Relaxed surfaces of NaGd2Te3 (C2/m)

Miller indices refer to the conventional cell with roughly a = 7.7 Å, b = 13.3 Å, c = 7.7 Å, beta = 109.3°. A slab's termination, or an adsorbate's site, needn't be the most stable one. Unless it was free, the lattice is the bulk crystal's, which may come from another functional.

A (10-1) slab (32 Gd, 16 Na and 48 Te atoms), relaxed in r2SCAN:
96
Lattice="8.9281 0 0 0.0032 26.5257 0 0 0 24.8809" pbc="T T F"
Te 2.282 4.501 7.464
Te 2.289 8.77 7.491
Te 2.284 17.764 7.464
Te 2.29 22.033 7.491
Te 6.696 8.795 7.575
Te 6.698 22.058 7.575
Te 6.554 0.011 7.656
Na 0.043 2.159 7.668
Te 6.689 4.458 7.677
Na 0.038 11.101 7.707
Te 2.39 13.253 7.665
Te 6.556 13.273 7.656
Na 0.045 15.421 7.668
Te 6.69 17.721 7.677
Na 0.04 24.364 7.707
Te 2.392 26.515 7.665
Gd 4.453 2.291 7.961
Gd 4.485 6.632 8
Gd 8.917 6.65 7.977
Gd 4.496 10.962 7.994
Gd 4.455 15.554 7.961
Gd 4.487 19.895 8
Gd 8.919 19.913 7.977
Gd 4.498 24.225 7.994
Na 2.207 4.426 10.679
Na 2.206 8.858 10.687
Na 2.208 17.689 10.679
Na 2.208 22.121 10.687
Gd 6.719 0.004 10.808
Te 8.914 2.207 10.838
Gd 6.681 8.867 10.779
Gd 2.167 13.257 10.796
Gd 6.721 13.267 10.808
Te 8.916 15.47 10.838
Gd 6.682 22.13 10.779
Gd 2.169 26.52 10.796
Gd 6.703 4.387 10.906
Te 8.9 11.063 10.893
Gd 6.705 17.65 10.906
Te 8.901 24.326 10.893
Te 4.442 2.192 10.955
Te 4.486 6.627 10.973
Te 8.882 6.635 10.966
Te 4.448 11.082 10.987
Te 4.444 15.454 10.955
Te 4.488 19.89 10.973
Te 8.884 19.898 10.966
Te 4.45 24.345 10.987
Te 2.109 0.024 13.908
Te 6.641 0.017 13.915
Te 2.153 4.46 13.926
Te 2.149 8.832 13.894
Te 2.111 13.287 13.908
Te 6.643 13.279 13.915
Te 2.155 17.722 13.926
Te 2.15 22.095 13.894
Gd 8.82 2.265 13.975
Te 6.609 4.444 14.043
Te 6.625 8.851 13.987
Gd 8.821 15.527 13.975
Te 6.611 17.707 14.043
Te 6.626 22.114 13.987
Gd 8.804 6.647 14.073
Gd 4.429 6.657 14.084
Gd 8.844 11.047 14.102
Gd 4.431 19.92 14.084
Gd 8.805 19.91 14.073
Gd 8.846 24.31 14.102
Na 4.388 2.225 14.202
Na 4.39 11.056 14.194
Na 4.39 15.488 14.202
Na 4.392 24.319 14.194
Gd 2.11 0.019 16.881
Gd 6.606 0.001 16.903
Gd 2.142 4.36 16.92
Gd 2.101 8.952 16.887
Gd 2.111 13.282 16.881
Gd 6.608 13.264 16.903
Gd 2.144 17.623 16.92
Gd 2.102 22.215 16.887
Te 8.834 2.193 17.204
Na 6.552 4.493 17.213
Te 0.041 6.641 17.225
Te 4.206 6.662 17.216
Na 6.559 8.813 17.173
Te 8.836 15.456 17.204
Na 6.553 17.756 17.213
Te 0.042 19.904 17.225
Te 4.208 19.924 17.216
Na 6.56 22.076 17.173
Te 8.828 11.119 17.306
Te 8.83 24.382 17.306
Te 4.313 2.15 17.417
Te 4.308 11.144 17.39
Te 4.314 15.413 17.417
Te 4.309 24.407 17.39

A (131) slab (16 Gd, 8 Na and 24 Te atoms), relaxed in r2SCAN:
48
Lattice="9.9617 0 0 4.0802 11.8994 0 0 0 24.8812" pbc="T T F"
Te 9.493 3.51 7.497
Te 7.627 7.37 7.473
Te 3.615 5.476 7.629
Te 5.687 1.545 7.687
Na 2.578 2.43 7.7
Te 11.707 9.4 7.651
Na 8.626 10.43 7.681
Te 5.565 11.334 7.662
Gd 8.575 0.511 7.969
Gd 6.575 4.506 8.001
Gd 10.625 6.443 7.987
Gd 4.68 8.364 7.997
Na 9.63 3.473 10.688
Na 7.643 7.454 10.687
Gd 3.649 5.473 10.842
Gd 11.605 9.452 10.844
Gd 5.743 11.424 10.815
Gd 5.593 1.449 10.856
Te 2.661 2.493 10.881
Te 8.663 10.419 10.861
Te 8.608 0.502 10.958
Te 6.611 4.448 10.974
Te 10.639 6.458 10.951
Te 4.645 8.459 10.978
Te 9.635 3.533 13.923
Te 7.716 7.475 13.903
Te 11.685 9.476 13.93
Te 5.751 11.487 13.907
Te 5.62 1.542 14.001
Gd 2.688 2.587 14.025
Te 3.698 5.516 14.021
Gd 10.718 6.483 14.037
Gd 8.713 10.461 14.039
Gd 6.619 4.51 14.066
Na 8.613 0.562 14.192
Na 4.718 8.48 14.194
Gd 9.668 3.524 16.912
Gd 7.681 7.571 16.884
Gd 11.698 9.491 16.894
Gd 5.786 11.429 16.88
Na 5.703 1.605 17.181
Te 2.594 2.49 17.194
Te 6.797 4.601 17.219
Na 3.736 5.504 17.2
Te 10.616 6.534 17.23
Te 8.746 10.459 17.252
Te 8.75 0.525 17.383
Te 4.734 8.564 17.408
